Relaxed point defects in BiRb3O3 (P213)

Each is one defect in a periodic cell, named by the atoms that it adds and removes. Nearby atoms may have rearranged, and its site needn't be the most stable one. Unless it was free, the lattice is the bulk crystal's, which may come from another functional.

O in place of one Bi atom (Bi7O25Rb24, charge -3), loosely relaxed in r2SCAN+rVV10:
56
Lattice="8.6705 8.6705 0 8.6705 0 -8.6705 0 8.6705 -8.6705" pbc="T T T"
O 7.078 8.257 -15.093
Bi 15.325 14.9 -15.004
O 13.298 15.015 -14.554
O 10.765 9.94 -14.077
Rb 12.394 12.31 -13.531
Rb 8.373 9.122 -12.661
O 15.057 11.415 -12.717
Rb 9.088 12.468 -12.656
O 10.978 10.081 -12.592
O 8.986 6.559 -11.529
Rb 6.132 6.195 -11.187
Bi 11.028 6.757 -11.144
Bi 11.012 15.376 -11.078
O 11.503 13.367 -10.916
O 5.913 8.934 -10.813
O 14.624 8.931 -10.817
Bi 14.907 10.985 -10.688
Bi 6.174 11.02 -10.515
O 8.269 2.223 -10.252
Rb 11.034 10.617 -10.112
O 8.191 10.895 -9.804
Rb 8.982 4.727 -9.099
O 2.21 7.174 -9.058
O 10.925 7.275 -9.129
Rb 8.203 8.183 -9.133
Rb 8.973 13.427 -9.005
O 4.924 10.949 -8.55
O 6.501 5.866 -8.417
O 6.488 14.652 -8.389
Rb 12.561 4.753 -8.298
Rb 4.739 8.266 -8.271
Rb 13.388 8.342 -8.317
Rb 3.901 4.828 -8.173
O 12.656 10.812 -7.137
Rb 7.078 10.992 -6.928
Rb 7.072 2.539 -6.776
Bi 10.654 10.648 -6.603
O 8.838 4.965 -6.454
O 10.166 12.664 -6.54
O 7.449 8.149 -6.43
Bi 6.822 6.112 -6.325
Rb 10.441 7.067 -6.276
Rb 1.848 7.12 -6.198
O 4.561 6.472 -5.896
Rb 4.719 8.979 -4.787
Rb 4.818 0.444 -4.728
Rb 4.083 4.006 -4.67
O 10.841 10.281 -4.568
O 6.524 2.688 -4.079
Rb 8.335 8.995 -3.952
Rb 0.407 3.929 -3.919
O 8.969 6.517 -2.698
Rb 6.207 6.106 -2.573
O 2.754 4.725 -2.226
Rb 2.589 1.911 -1.68
Rb 8.263 8.299 -0.372

O in place of one Bi atom (Bi7O25Rb24, charge -5), relaxed in r2SCAN+rVV10:
56
Lattice="8.6705 8.6705 0 8.6705 0 -8.6705 0 8.6705 -8.6705" pbc="T T T"
O 10.59 11.401 -15.762
O 7.2 8.186 -15.097
Bi 15.393 14.845 -14.988
O 13.373 15.003 -14.528
Rb 12.25 12.289 -13.74
O 15.026 11.452 -12.685
Rb 9.002 12.639 -12.68
Rb 8.292 9.048 -12.598
O 10.945 8.875 -12.281
O 8.989 6.481 -11.475
Rb 6.216 6.098 -11.191
Bi 11.063 6.846 -11.18
Bi 10.974 15.358 -11.098
O 11.423 13.327 -11.003
O 5.924 8.876 -10.891
O 14.646 8.914 -10.852
Bi 14.821 10.98 -10.668
Bi 6.173 10.968 -10.563
Rb 11.023 10.483 -10.211
O 8.146 2.284 -10.126
O 8.221 10.885 -9.962
O 2.218 7.093 -9.069
O 10.935 7.445 -9.124
Rb 8.195 8.18 -9.072
Rb 8.998 13.36 -9.016
Rb 9.214 4.792 -8.897
O 5.199 10.879 -8.539
O 6.499 5.855 -8.394
O 6.554 14.611 -8.372
Rb 12.569 4.617 -8.305
Rb 4.744 8.224 -8.319
Rb 13.456 8.315 -8.345
Rb 3.907 4.77 -8.2
O 12.492 10.73 -7.315
Rb 7.87 2.567 -6.872
Rb 7.084 11.058 -6.792
Bi 10.511 10.659 -6.735
O 10.13 12.691 -6.471
O 7.144 8.274 -6.414
O 8.806 5.485 -6.274
Bi 6.73 6.186 -6.294
Rb 10.715 7.211 -6.296
Rb 1.762 7.01 -6.089
O 4.387 6.492 -5.98
Rb 4.885 0.551 -4.858
Rb 4.663 8.989 -4.857
O 10.77 10.069 -4.767
Rb 4.053 3.958 -4.676
O 6.579 2.71 -4.174
Rb 8.289 8.936 -3.974
Rb 0.574 3.797 -3.695
O 8.915 6.523 -2.625
Rb 6.073 6.075 -2.506
O 2.823 4.598 -2.183
Rb 2.499 1.869 -0.915
Rb 8.291 8.3 -0.379

O in place of one Bi atom (Bi7O25Rb24, charge -2, atomic moments summing to 0.8 μB), loosely relaxed in r2SCAN+rVV10:
56
Lattice="8.6705 8.6705 0 8.6705 0 -8.6705 0 8.6705 -8.6705" pbc="T T T"
O 7.052 8.265 -15.084
Bi 15.315 14.904 -14.998
O 13.285 15.01 -14.549
O 10.795 9.951 -14.116
Rb 12.431 12.356 -13.476
Rb 8.394 9.107 -12.699
O 15.062 11.409 -12.723
O 10.98 10.098 -12.637
Rb 9.099 12.484 -12.622
O 8.999 6.568 -11.521
Rb 6.149 6.164 -11.205
Bi 11.037 6.746 -11.123
Bi 11.018 15.372 -11.064
O 11.497 13.358 -10.913
O 5.947 8.896 -10.833
O 14.624 8.934 -10.815
Bi 14.912 10.987 -10.69
Bi 6.2 10.955 -10.527
O 8.272 2.23 -10.247
Rb 11.053 10.595 -10.139
O 8.198 10.9 -9.829
Rb 8.98 4.721 -9.098
O 10.923 7.242 -9.104
Rb 8.227 8.177 -9.137
O 2.219 7.162 -9.041
Rb 8.983 13.437 -8.99
O 4.969 10.971 -8.66
O 6.49 5.898 -8.429
O 6.481 14.639 -8.381
Rb 12.553 4.771 -8.286
Rb 4.725 8.271 -8.279
Rb 13.386 8.343 -8.323
Rb 3.908 4.795 -8.208
O 12.685 10.814 -7.109
Rb 7.095 11.006 -6.908
Rb 7.009 2.519 -6.764
Bi 10.673 10.66 -6.614
O 10.193 12.676 -6.536
O 8.739 4.978 -6.423
Bi 6.802 6.138 -6.353
O 7.427 8.161 -6.432
Rb 10.441 7.067 -6.256
Rb 1.86 7.096 -6.199
O 4.604 6.457 -5.894
Rb 4.728 8.985 -4.762
Rb 4.782 0.41 -4.722
Rb 4.032 4.019 -4.661
O 10.833 10.275 -4.581
O 6.477 2.772 -4.015
Rb 0.392 3.941 -3.929
Rb 8.337 8.991 -3.943
O 8.978 6.51 -2.698
Rb 6.217 6.113 -2.558
O 2.751 4.712 -2.21
Rb 2.534 1.914 -1.726
Rb 8.266 8.302 -0.357

O in place of one Bi atom (Bi7O25Rb24, charge -4, atomic moments summing to 0.9 μB), loosely relaxed in r2SCAN+rVV10:
56
Lattice="8.6705 8.6705 0 8.6705 0 -8.6705 0 8.6705 -8.6705" pbc="T T T"
O 10.526 11.82 -15.677
O 7.219 8.217 -15.108
Bi 15.404 14.878 -14.996
O 13.378 15.04 -14.545
Rb 12.394 12.415 -13.664
O 15.033 11.431 -12.68
Rb 8.276 9.024 -12.588
Rb 9.046 12.545 -12.606
O 10.949 8.812 -12.369
O 8.975 6.475 -11.486
Rb 6.201 6.12 -11.21
Bi 11.054 6.805 -11.182
Bi 11.006 15.367 -11.07
O 11.469 13.336 -10.988
O 5.914 8.888 -10.872
O 14.65 8.909 -10.85
Bi 14.843 10.972 -10.658
Bi 6.14 10.984 -10.555
Rb 11.025 10.423 -10.248
O 8.173 2.266 -10.126
O 8.195 10.901 -9.959
O 10.908 7.435 -9.134
Rb 8.197 8.212 -9.126
Rb 9.12 4.807 -8.977
O 2.217 7.097 -9.033
Rb 9.017 13.357 -9.013
O 5.094 10.897 -8.509
O 6.471 5.9 -8.412
Rb 4.747 8.238 -8.359
O 6.584 14.629 -8.379
Rb 12.615 4.733 -8.343
Rb 13.438 8.311 -8.346
Rb 3.915 4.735 -8.221
O 12.545 10.734 -7.308
Rb 7.758 2.566 -6.836
Bi 10.556 10.638 -6.758
Rb 7.096 11.063 -6.836
O 10.176 12.672 -6.485
O 7.23 8.266 -6.435
O 8.658 5.209 -6.275
Bi 6.71 6.213 -6.336
Rb 10.588 7.071 -6.309
Rb 1.812 6.928 -6.058
O 4.519 6.428 -5.928
Rb 4.874 0.534 -4.85
Rb 4.726 8.993 -4.802
O 10.776 10.031 -4.795
Rb 4.022 3.901 -4.643
O 6.549 2.744 -4.123
Rb 8.323 8.962 -3.953
Rb 0.551 3.788 -3.743
O 8.955 6.505 -2.663
Rb 6.125 6.057 -2.528
O 2.766 4.578 -2.183
Rb 2.448 1.99 -0.83
Rb 8.268 8.262 -0.411

Rb in place of one O atom (Bi8O23Rb25, charge +1), relaxed in r2SCAN+rVV10:
56
Lattice="8.6705 8.6705 0 8.6705 0 -8.6705 0 8.6705 -8.6705" pbc="T T T"
O 11.02 12.48 -15.503
Bi 10.172 10.542 -15.246
O 7.104 8.337 -15.074
Bi 15.373 14.982 -14.984
O 13.334 15.104 -14.633
O 10.87 10.34 -13.235
Rb 12.571 12.832 -13.121
O 14.998 11.336 -12.933
Rb 8.287 9.076 -12.609
Rb 9.027 12.559 -12.59
O 8.895 6.559 -11.421
Rb 6.22 6.209 -11.111
Bi 10.925 6.725 -11.089
Bi 10.98 15.357 -11.062
Bi 14.923 11.033 -10.854
O 14.604 8.986 -10.835
O 11.332 13.326 -10.819
O 5.893 8.978 -10.746
O 8.278 2.296 -10.465
Rb 11.067 10.537 -10.474
Bi 6.253 11.001 -10.498
O 8.284 10.909 -10.102
O 2.07 7.061 -9.052
O 10.885 7.162 -9.057
Rb 9.039 13.418 -9.075
Rb 9.045 4.6 -8.957
Rb 8.256 8.266 -9.046
Rb 12.68 5.039 -8.562
Rb 4.525 8.09 -8.478
Rb 13.432 8.37 -8.351
O 6.624 14.614 -8.358
Rb 3.953 4.628 -8.294
O 6.561 5.919 -8.324
O 12.773 10.755 -7.065
Rb 4.687 10.997 -6.864
Rb 7.691 11.311 -6.815
Rb 6.646 2.564 -6.654
Bi 10.791 10.458 -6.692
O 6.703 8.589 -6.603
O 10.227 12.47 -6.643
Bi 6.63 6.51 -6.342
Rb 10.61 6.628 -6.264
Rb 1.811 6.738 -6.302
O 4.601 6.383 -5.969
Rb 4.751 0.33 -4.656
Rb 3.94 3.975 -4.673
O 10.822 10.162 -4.646
Rb 4.51 8.797 -4.503
Rb 8.269 8.995 -4.101
Rb 0.384 3.981 -3.976
O 6.372 2.875 -3.813
O 8.986 6.55 -2.922
Rb 6.288 6.174 -2.488
O 2.656 4.694 -2.29
Rb 2.348 1.887 -1.906
Rb 8.262 8.406 -0.377

Rb in place of one O atom (Bi8O23Rb25, charge -1), loosely relaxed in r2SCAN+rVV10:
56
Lattice="8.6705 8.6705 0 8.6705 0 -8.6705 0 8.6705 -8.6705" pbc="T T T"
O 11.151 12.308 -15.719
Bi 10.153 10.474 -15.234
O 7.06 8.367 -15.074
Bi 15.368 14.968 -15.034
O 13.32 15.134 -14.659
Rb 12.594 12.756 -13.279
O 10.828 10.356 -13.204
O 15.046 11.473 -12.723
Rb 8.263 9.038 -12.641
Rb 9.023 12.553 -12.627
O 8.878 6.565 -11.332
Rb 6.207 6.197 -11.158
Bi 10.928 6.77 -11.097
Bi 10.97 15.303 -11.082
O 11.366 13.272 -10.874
O 14.614 9.013 -10.824
O 5.808 9.025 -10.694
Bi 14.961 11.054 -10.683
Bi 6.255 11.064 -10.612
Rb 11.066 10.53 -10.475
O 8.337 2.293 -10.365
O 8.303 10.888 -10.311
O 10.889 7.232 -9.059
Rb 8.962 13.342 -9.066
Rb 8.216 8.329 -9.031
O 10.743 15.591 -9.041
Rb 9.081 4.65 -8.914
Rb 12.77 5.14 -8.576
Rb 4.523 7.918 -8.488
O 6.663 14.839 -8.453
Rb 3.909 4.57 -8.276
O 6.543 5.943 -8.32
Rb 13.418 8.427 -8.317
Rb 4.703 10.844 -7.243
O 12.698 10.762 -7.019
Rb 6.624 2.556 -6.75
O 6.694 8.588 -6.566
Bi 10.714 10.414 -6.591
O 10.214 12.468 -6.62
Rb 7.599 11.373 -6.533
Bi 6.651 6.492 -6.303
Rb 10.617 6.617 -6.291
Rb 1.798 6.67 -6.293
O 4.596 6.348 -5.958
Rb 4.742 0.342 -4.66
Rb 3.944 3.96 -4.678
Rb 4.54 8.89 -4.54
O 10.808 10.234 -4.52
O 6.41 2.796 -3.992
Rb 8.28 8.999 -4.013
Rb 0.426 4.008 -3.886
O 8.952 6.52 -2.862
Rb 6.254 6.234 -2.516
O 2.697 4.74 -2.282
Rb 2.416 1.945 -1.811
Rb 8.318 8.387 -0.349

Rb in place of one O atom (Bi8O23Rb25, charge +2, atomic moments summing to 0.7 μB), relaxed in r2SCAN+rVV10:
56
Lattice="8.6705 8.6705 0 8.6705 0 -8.6705 0 8.6705 -8.6705" pbc="T T T"
Bi 10.246 10.63 -15.409
O 7.113 8.326 -15.148
Bi 15.347 14.987 -14.898
O 13.3 15.149 -14.61
O 11.107 10.105 -13.603
Rb 12.559 12.892 -13.199
O 14.94 11.331 -12.789
Rb 8.359 9.014 -12.659
Rb 8.992 12.709 -12.665
O 8.925 6.515 -11.393
Rb 6.23 6.174 -11.144
Bi 11.019 15.499 -11.134
Bi 10.941 6.619 -10.967
O 6.029 8.964 -10.852
O 11.392 13.463 -10.897
O 14.617 8.949 -10.703
Bi 14.89 11.005 -10.719
Rb 11.077 10.644 -10.577
Bi 6.291 11.001 -10.629
O 8.247 2.294 -10.333
O 8.322 11.014 -10.157
Rb 9.175 13.593 -9.186
O 2.148 7.266 -9.118
Rb 8.942 4.66 -8.979
Rb 8.283 8.302 -9.044
O 10.846 7.031 -8.939
Rb 4.654 8.136 -8.582
O 6.524 5.948 -8.368
Rb 3.957 4.666 -8.328
Rb 12.56 4.806 -8.295
Rb 13.344 8.301 -8.293
O 6.625 14.334 -8.209
Rb 7.681 11.64 -7.282
O 12.74 10.784 -7.1
Rb 6.667 2.496 -6.771
Bi 10.74 10.546 -6.728
O 10.205 12.568 -6.679
O 6.742 8.518 -6.555
O 10.436 3.995 -6.527
Bi 6.608 6.441 -6.364
Rb 4.983 10.558 -6.364
Rb 1.814 6.751 -6.324
Rb 10.52 6.839 -6.184
O 4.571 6.376 -6.023
Rb 4.746 0.387 -4.705
Rb 3.936 3.973 -4.661
O 10.796 10.199 -4.694
Rb 4.519 8.442 -4.218
Rb 8.214 9.07 -4.125
O 6.453 2.84 -3.952
Rb 0.323 3.925 -3.985
O 9.005 6.642 -2.911
Rb 6.312 6.099 -2.315
O 2.683 4.596 -2.173
Rb 2.317 1.85 -1.968
Rb 8.232 8.368 -0.417

Rb in place of one Bi atom (Bi7O24Rb25, charge -2), relaxed in r2SCAN+rVV10:
56
Lattice="8.6705 8.6705 0 8.6705 0 -8.6705 0 8.6705 -8.6705" pbc="T T T"
Rb 10.425 10.418 -15.595
O 7.164 8.349 -15.147
Bi 15.388 14.984 -15.008
O 13.379 15.141 -14.545
Rb 12.42 12.416 -13.598
O 10.828 9.868 -12.992
Rb 8.307 9.048 -12.613
O 15.141 11.472 -12.64
Rb 9.109 12.536 -12.629
O 8.983 6.549 -11.499
Rb 6.165 6.164 -11.181
Bi 11.029 6.761 -11.137
Bi 11.013 15.386 -11.027
O 11.474 13.376 -10.877
O 5.854 8.978 -10.797
O 14.632 8.973 -10.809
Bi 6.209 11.024 -10.581
Bi 14.989 11.01 -10.63
Rb 11.076 10.503 -10.442
O 8.355 2.196 -10.193
O 8.209 10.901 -10.027
O 10.906 7.313 -9.137
Rb 8.24 8.236 -9.105
Rb 9.049 4.731 -9.04
O 2.195 7.154 -8.99
Rb 9.016 13.363 -9.007
O 6.548 5.847 -8.364
O 6.536 14.631 -8.375
Rb 3.943 4.754 -8.269
Rb 4.732 8.3 -8.301
Rb 13.366 8.338 -8.329
Rb 12.536 4.715 -8.24
O 4.356 10.82 -7.489
O 12.731 10.821 -7.054
Rb 6.903 11.075 -6.836
Rb 6.889 2.536 -6.739
Bi 10.694 10.683 -6.66
O 9.875 4.348 -6.524
O 10.29 12.718 -6.528
O 7.312 8.205 -6.44
Bi 6.76 6.206 -6.319
Rb 10.508 6.899 -6.266
Rb 1.932 6.883 -6.132
O 4.715 6.442 -5.898
Rb 4.719 9.102 -4.807
Rb 4.759 0.403 -4.728
Rb 4.02 4.013 -4.659
O 10.823 10.288 -4.622
O 6.446 2.777 -3.955
Rb 8.341 9.016 -3.983
Rb 0.408 3.942 -3.92
O 8.976 6.537 -2.719
Rb 6.172 6.174 -2.503
O 2.779 4.716 -2.232
Rb 2.541 1.934 -1.788
Rb 8.242 8.24 -0.437

Bi in place of one O atom (Bi9O23Rb24, charge +1), loosely relaxed in r2SCAN+rVV10:
56
Lattice="8.6705 8.6705 0 8.6705 0 -8.6705 0 8.6705 -8.6705" pbc="T T T"
O 10.904 12.33 -15.442
O 7.257 8.476 -15.094
Bi 9.958 10.392 -15.013
Bi 15.46 15.112 -14.984
O 13.418 15.243 -14.608
Rb 12.715 12.747 -13.296
O 10.66 10.136 -13.115
O 15.101 11.451 -12.699
Rb 9.026 12.587 -12.456
Rb 8.136 8.963 -12.439
O 8.895 6.519 -11.33
Rb 6.209 6.128 -11.086
Bi 10.934 6.801 -11.113
Bi 11.054 15.321 -11.021
O 11.431 13.283 -10.903
O 14.612 8.995 -10.828
O 5.844 9.012 -10.696
Bi 14.964 11.035 -10.672
Bi 6.241 11.051 -10.527
Rb 11.104 10.502 -10.442
O 8.325 2.279 -10.294
O 8.279 10.905 -10.132
O 10.935 7.325 -9.087
Rb 9.189 4.61 -8.978
O 2.221 6.962 -8.984
Rb 8.263 8.258 -9.01
Rb 9.009 13.379 -8.993
Rb 12.735 5.294 -8.488
Rb 4.772 7.925 -8.388
O 6.679 14.774 -8.35
Rb 3.958 4.633 -8.313
O 6.638 5.733 -8.259
Rb 13.479 8.492 -8.34
Bi 3.667 10.893 -7.764
O 12.653 10.807 -7.11
Bi 10.622 10.608 -6.844
Rb 6.565 2.589 -6.749
Rb 7.192 11.124 -6.677
O 7.073 8.291 -6.451
O 10.18 12.613 -6.528
Bi 6.776 6.25 -6.249
Rb 1.945 6.692 -6.238
Rb 10.632 6.984 -6.172
O 4.743 6.344 -5.861
O 10.688 9.968 -4.889
Rb 4.718 0.426 -4.674
Rb 3.922 3.96 -4.678
Rb 4.666 8.978 -4.653
Rb 0.323 4.016 -3.969
Rb 8.251 8.97 -3.987
O 6.381 2.821 -3.889
O 9.035 6.54 -2.814
Rb 6.245 6.22 -2.496
Rb 2.31 1.885 -2.274
O 2.753 4.795 -2.285
Rb 8.378 8.344 -0.438

Bi in place of one O atom (Bi9O23Rb24, charge +3), loosely relaxed in r2SCAN+rVV10:
56
Lattice="8.6705 8.6705 0 8.6705 0 -8.6705 0 8.6705 -8.6705" pbc="T T T"
O 11.304 11.885 -15.982
Bi 10.429 10.075 -15.5
O 7.109 8.504 -15.107
Bi 15.438 15.143 -14.919
O 13.393 15.193 -14.528
O 10.722 10.209 -13.469
Rb 12.632 12.641 -13.448
Rb 9.054 12.521 -12.751
Rb 8.28 9.038 -12.601
O 15.098 11.626 -12.553
Rb 6.346 5.709 -11.395
O 8.894 6.575 -11.32
Bi 10.878 15.296 -11.197
Bi 10.928 6.818 -10.993
O 11.353 13.276 -11.023
O 14.592 9.039 -10.81
Rb 11.068 10.537 -10.553
Bi 14.964 11.057 -10.55
Bi 6.398 11.587 -10.495
O 8.32 2.277 -10.181
O 8.282 10.827 -10.245
O 5.119 9.98 -9.712
O 10.682 15.657 -9.161
Rb 4.65 7.42 -9.05
Rb 9.083 13.351 -9.053
Rb 8.251 8.333 -9.03
Rb 9.199 4.639 -8.881
O 10.858 7.21 -8.949
Rb 12.788 5.101 -8.444
Rb 3.917 4.448 -8.29
Rb 13.408 8.419 -8.299
O 6.728 14.634 -8.256
O 6.702 5.807 -8.179
Bi 4.73 10.286 -7.609
O 6.31 8.839 -6.883
O 12.726 10.72 -6.945
Rb 6.712 2.539 -6.728
Bi 10.7 10.512 -6.662
O 10.236 12.535 -6.556
Rb 7.512 11.688 -6.445
Rb 1.828 6.585 -6.31
Bi 6.538 6.719 -6.349
Rb 10.695 6.932 -6.169
O 4.562 6.397 -6.021
Rb 3.973 3.979 -4.652
Rb 4.692 0.42 -4.551
O 10.716 10.113 -4.634
Rb 4.492 8.92 -4.456
Rb 8.202 9.078 -3.997
O 6.348 2.62 -3.85
Rb 0.545 3.956 -3.784
O 8.89 6.451 -3.075
Rb 6.184 6.363 -2.443
O 2.804 4.824 -2.248
Rb 2.404 1.933 -1.856
Rb 8.232 8.294 -0.428

Bi in place of one O atom (Bi9O23Rb24, charge -1), loosely relaxed in r2SCAN+rVV10:
56
Lattice="8.6705 8.6705 0 8.6705 0 -8.6705 0 8.6705 -8.6705" pbc="T T T"
O 7.069 8.38 -15.101
Bi 10.289 10.812 -15.148
Bi 15.339 15.023 -15.011
O 13.32 15.207 -14.557
Rb 12.599 12.733 -13.335
O 10.789 10.336 -13.147
Rb 8.297 9.055 -12.667
O 15.126 11.504 -12.657
Rb 8.965 12.604 -12.434
O 8.957 6.56 -11.507
Rb 6.285 6.071 -11.264
Bi 10.982 6.846 -11.184
Bi 10.978 15.312 -10.982
O 6.008 8.849 -10.871
O 14.61 9.014 -10.805
O 11.409 13.293 -10.846
Bi 6.253 10.91 -10.597
Bi 14.953 11.056 -10.644
Rb 11.068 10.522 -10.475
O 8.313 2.289 -10.259
O 8.288 10.838 -10.086
O 10.89 7.395 -9.177
Rb 8.228 8.194 -9.069
Rb 9.194 4.654 -9.006
O 2.137 6.916 -8.951
Rb 8.91 13.357 -8.97
Rb 4.824 7.668 -8.621
O 6.533 14.762 -8.388
Rb 3.939 4.584 -8.279
Rb 12.515 5.256 -8.335
Rb 13.414 8.459 -8.343
O 6.691 5.598 -8.249
Bi 4.11 10.7 -7.779
O 12.715 10.793 -7.058
Rb 6.747 2.511 -6.772
Bi 10.679 10.618 -6.789
Rb 7.286 10.982 -6.627
O 10.24 12.639 -6.572
O 7.39 8.087 -6.377
O 10.064 4.253 -6.306
Rb 1.967 6.889 -6.255
Bi 6.783 6.106 -6.22
Rb 10.437 6.97 -6.136
O 4.736 6.383 -5.919
O 10.69 10.138 -4.782
Rb 4.7 0.394 -4.694
Rb 3.993 3.967 -4.688
Rb 4.702 8.998 -4.695
O 6.408 2.729 -3.974
Rb 0.397 3.993 -3.993
Rb 8.288 8.975 -3.89
O 8.947 6.542 -2.713
Rb 6.165 6.198 -2.454
O 2.797 4.844 -2.322
Rb 2.355 1.957 -2.106
Rb 8.355 8.379 -0.316

Bi in place of one O atom (Bi9O23Rb24, charge +2, atomic moments summing to 0.7 μB), loosely relaxed in r2SCAN+rVV10:
56
Lattice="8.6705 8.6705 0 8.6705 0 -8.6705 0 8.6705 -8.6705" pbc="T T T"
O 10.854 12.267 -15.346
O 7.798 8.556 -15.14
Bi 9.515 10.164 -15.086
Bi 15.706 15.181 -14.999
O 13.701 15.414 -14.564
O 10.434 9.74 -13.323
Rb 12.806 12.933 -13.335
O 15.058 11.484 -12.731
Rb 9.058 12.553 -12.565
Rb 8.038 8.833 -12.292
O 8.929 6.447 -11.204
Bi 11.077 15.287 -11.096
Rb 6.236 6.099 -11.021
Bi 10.97 6.71 -11.002
O 11.438 13.238 -10.972
O 14.601 8.999 -10.867
O 5.734 9.096 -10.663
Bi 14.962 11.037 -10.699
Rb 11.066 10.453 -10.582
Bi 6.243 11.109 -10.527
O 8.327 2.28 -10.336
O 8.277 10.879 -10.174
O 2.228 6.96 -9.068
Rb 9.045 13.361 -9.063
O 10.988 7.262 -8.984
Rb 8.299 8.273 -8.953
Rb 9.162 4.586 -8.9
Rb 12.842 5.247 -8.378
Rb 4.756 7.907 -8.42
Rb 13.516 8.518 -8.35
Rb 3.898 4.642 -8.339
O 6.777 14.847 -8.329
O 6.617 5.734 -8.208
Bi 3.428 10.804 -7.536
O 12.609 10.804 -7.119
Rb 6.412 2.869 -6.776
Bi 10.582 10.622 -6.829
Rb 7.129 11.182 -6.734
O 6.921 8.412 -6.502
O 10.136 12.628 -6.544
Bi 6.78 6.36 -6.23
Rb 2.008 6.72 -6.237
Rb 10.733 7.04 -6.141
O 4.757 6.331 -5.805
O 10.687 10.017 -4.855
Rb 4.721 0.534 -4.664
Rb 3.853 3.989 -4.634
Rb 4.597 8.943 -4.617
Rb 8.229 8.996 -4.057
O 6.367 2.869 -3.893
Rb 0.341 3.988 -3.938
O 9.066 6.524 -2.929
Rb 6.252 6.194 -2.534
Rb 2.356 1.836 -2.209
O 2.805 4.705 -2.128
Rb 8.399 8.304 -0.641

Bi in place of one O atom (Bi9O23Rb24, charge +4, atomic moments summing to 0.8 μB), loosely relaxed in r2SCAN+rVV10:
56
Lattice="8.6705 8.6705 0 8.6705 0 -8.6705 0 8.6705 -8.6705" pbc="T T T"
O 11.171 11.725 -16.059
Bi 10.24 9.987 -15.511
O 7.272 8.553 -15.166
Bi 15.53 15.182 -14.971
O 13.504 15.21 -14.479
O 10.608 10.161 -13.526
Rb 12.581 12.634 -13.488
Rb 13.122 8.941 -13.086
Rb 9.059 12.559 -12.734
O 15.059 11.598 -12.596
Rb 8.218 9.002 -12.509
Rb 6.329 5.67 -11.584
O 8.875 6.544 -11.255
Bi 10.898 15.337 -11.179
Bi 10.916 6.806 -10.965
O 11.387 13.316 -11.042
O 14.556 9.049 -10.813
Bi 14.948 11.061 -10.571
Rb 11.078 10.57 -10.509
Bi 6.437 11.638 -10.489
O 8.306 2.253 -10.205
O 8.285 10.834 -10.18
O 5.089 10.074 -9.636
Rb 4.84 7.413 -9.238
O 2.145 7.048 -9.122
Rb 9.124 13.41 -9.05
Rb 8.303 8.311 -8.977
Rb 9.144 4.647 -8.904
O 10.888 7.182 -8.912
Rb 12.732 5.061 -8.395
Rb 3.93 4.509 -8.274
Rb 13.435 8.411 -8.306
O 6.697 14.621 -8.285
O 6.679 5.754 -8.081
Bi 4.723 10.237 -7.579
O 12.725 10.734 -6.978
O 6.213 8.818 -6.948
Rb 6.666 2.597 -6.751
Bi 10.701 10.523 -6.695
Rb 7.516 11.721 -6.488
O 10.215 12.538 -6.542
Rb 1.883 6.55 -6.263
Bi 6.54 6.721 -6.293
Rb 10.77 7.011 -6.136
O 4.586 6.4 -5.892
O 10.725 10.064 -4.681
Rb 4.715 0.445 -4.586
Rb 3.969 3.957 -4.634
Rb 8.207 9.086 -3.991
O 6.369 2.619 -3.826
Rb 0.553 3.936 -3.785
O 8.887 6.46 -2.956
Rb 6.109 6.38 -2.468
O 2.823 4.821 -2.235
Rb 2.388 1.933 -1.882
Rb 8.23 8.239 -0.537

Bi in place of one Rb atom (Bi9O24Rb23, charge +4), loosely relaxed in r2SCAN+rVV10:
56
Lattice="8.6705 8.6705 0 8.6705 0 -8.6705 0 8.6705 -8.6705" pbc="T T T"
O 12.918 11.23 -15.22
Bi 10.886 10.887 -15.114
O 6.909 8.143 -15.004
Bi 15.503 14.773 -14.936
O 10.8 12.923 -14.776
O 13.383 14.431 -14.201
Bi 12.647 12.648 -13.367
O 11.251 10.815 -13.079
Rb 8.311 9.025 -12.632
O 14.438 11.819 -12.641
Rb 8.898 12.683 -12.567
O 11.831 13.393 -11.579
O 8.967 6.553 -11.476
Bi 11.085 15.51 -11.24
Rb 6.21 6.214 -11.13
Bi 10.989 6.683 -11.074
O 5.869 8.968 -10.791
O 14.537 9.072 -10.789
Bi 6.27 10.991 -10.663
Bi 14.773 11.08 -10.519
O 8.142 2.345 -10.436
Rb 11.075 10.426 -10.315
O 8.314 10.895 -10.279
O 2.339 6.911 -9.2
Rb 8.252 8.253 -9.088
Rb 9.009 13.35 -9.088
Rb 9.026 4.71 -9.026
O 10.896 7.068 -9.03
Rb 3.974 4.686 -8.363
Rb 12.678 4.772 -8.447
O 6.555 5.863 -8.375
Rb 4.71 8.319 -8.318
Rb 13.353 8.253 -8.331
O 6.554 14.538 -8.275
O 12.615 10.736 -7.217
Rb 7.016 11.069 -6.91
Rb 6.611 2.378 -6.73
Bi 10.595 10.596 -6.747
O 10.127 12.616 -6.606
Bi 6.683 6.265 -6.351
O 7.067 8.31 -6.449
Rb 1.945 6.61 -6.298
Rb 10.427 7.02 -6.268
O 4.65 6.399 -5.973
Rb 4.686 0.31 -4.698
Rb 3.947 3.946 -4.732
Rb 4.774 8.896 -4.662
O 10.741 10.133 -4.726
O 6.397 2.703 -4.023
Rb 0.309 3.979 -3.988
Rb 8.254 9.015 -3.992
O 9.077 6.561 -2.812
Rb 6.174 6.178 -2.497
O 2.712 4.654 -2.282
Rb 2.379 1.948 -2.063
Rb 8.269 8.272 -0.407
